Relaxed surfaces of Fe2MnAl2 (I4mm)

Miller indices refer to the conventional cell with roughly a = 3.0 Å, c = 14.0 Å. A slab's termination, or an adsorbate's site, needn't be the most stable one. Unless it was free, the lattice is the bulk crystal's, which may come from another functional.

A (001) slab (4 Al, 4 Fe and 2 Mn atoms, net moment 16.2 μB), relaxed in r2SCAN with the first 4 atoms held:
10
Lattice="3.0839 0 0 0 3.0839 0 0 0 26.5593" pbc="T T F"
Fe 1.542 1.542 11.181
Mn 0 0 12.561
Al 1.542 1.542 13.998
Fe 0 0 15.38
Al 0 0 7.299
Fe 1.542 1.542 8.498
Al 0 0 9.929
Al 1.542 1.542 16.715
Fe 0 0 17.985
Mn 1.542 1.542 19.445

A (110) slab (12 Al, 12 Fe and 6 Mn atoms, net moment 49.9 μB), relaxed in r2SCAN:
30
Lattice="4.3613 0 0 -2.1807 6.8581 0 0 0 25.1833" pbc="T T F"
Al 0 5.552 6.784
Al 0 2.837 6.923
Mn 2.181 1.442 7.048
Fe 2.181 6.734 7.312
Fe 2.181 4.206 7.354
Fe 0 4.216 9.123
Fe 0 6.847 9.135
Mn 0 1.409 9.278
Al 2.181 2.798 9.395
Al 2.181 5.567 9.506
Al 0 2.824 11.434
Al 0 5.577 11.358
Mn 2.181 1.377 11.503
Fe 2.181 4.205 11.624
Fe -2.181 6.857 11.582
Fe 0 4.205 13.56
Fe 0 6.857 13.602
Mn 0 1.377 13.68
Al 2.181 2.824 13.749
Al 2.181 5.577 13.826
Al 0 5.567 15.677
Al 0 2.798 15.788
Mn 2.181 1.409 15.905
Fe 2.181 6.847 16.048
Fe 2.181 4.216 16.061
Fe 0 4.206 17.829
Fe 0 6.734 17.871
Mn 0 1.442 18.135
Al 2.181 2.837 18.26
Al 2.181 5.552 18.399

A (105) slab (12 Al, 12 Fe and 6 Mn atoms, net moment 49.7 μB), relaxed in r2SCAN with the first 10 atoms held:
30
Lattice="3.0839 0 0 -1.542 10.3186 0 0 0 24.5916" pbc="T T F"
Mn 0 0.866 11.246
Fe 0 9.115 11.239
Al 1.542 2.973 11.295
Fe 0 5.044 11.303
Al 1.542 7.105 11.299
Al 1.542 0.669 13.344
Al 1.542 4.8 13.349
Fe 0 6.811 13.289
Mn 1.542 8.881 13.295
Fe 0 2.74 13.352
Mn 0 4.895 6.973
Al 0 0.728 7.099
Al 1.542 7.109 7.057
Fe 1.542 2.743 7.334
Fe 0 9.041 7.343
Fe 1.542 1.1 9.154
Mn 0 3.115 9.24
Al 1.542 5.245 9.212
Fe 0 7.337 9.211
Al 1.542 9.383 9.304
Mn 1.542 6.593 15.316
Fe 0 0.443 15.416
Al 1.542 2.514 15.367
Fe 0 4.526 15.406
Al 0 8.71 15.365
Fe 0 2.106 17.304
Al 0 6.49 17.42
Fe 1.542 8.471 17.377
Al 1.542 0.128 17.549
Mn 1.542 4.227 17.5

A (107) slab (14 Al, 14 Fe and 7 Mn atoms, net moment 57.7 μB), relaxed in r2SCAN with the first 13 atoms held:
35
Lattice="3.0839 0 0 -1.542 12.7882 0 0 0 25.4712" pbc="T T F"
Fe 0 11.135 10.788
Al 0 0.382 11.114
Fe 1.542 2.376 11.378
Mn 0 4.418 11.716
Al 1.542 6.49 12.102
Fe 0 8.532 12.441
Al 1.542 10.567 12.768
Fe 0 12.561 13.032
Mn 0 1.815 13.37
Al 1.542 3.887 13.755
Fe 0 5.929 14.095
Al 1.542 7.964 14.422
Fe 0 9.958 14.685
Al 0 1.562 7.292
Fe 1.542 3.491 7.547
Al 0 5.45 7.625
Fe 1.542 7.366 8.192
Mn 0 9.544 8.298
Al 1.542 11.716 8.769
Fe 1.542 0.939 9.166
Al 0 3 9.521
Fe 1.542 5.028 9.67
Mn 0 7.046 10.103
Al 1.542 9.11 10.441
Mn 1.542 12.011 14.992
Al 1.542 1.298 15.383
Fe 0 3.294 15.749
Al 1.542 5.31 16.019
Fe 0 7.277 16.297
Mn 1.542 9.342 16.778
Al 0 11.59 17.054
Fe 0 0.763 17.339
Al 1.542 2.688 17.82
Fe 0 4.694 17.874
Mn 1.542 6.762 18.326
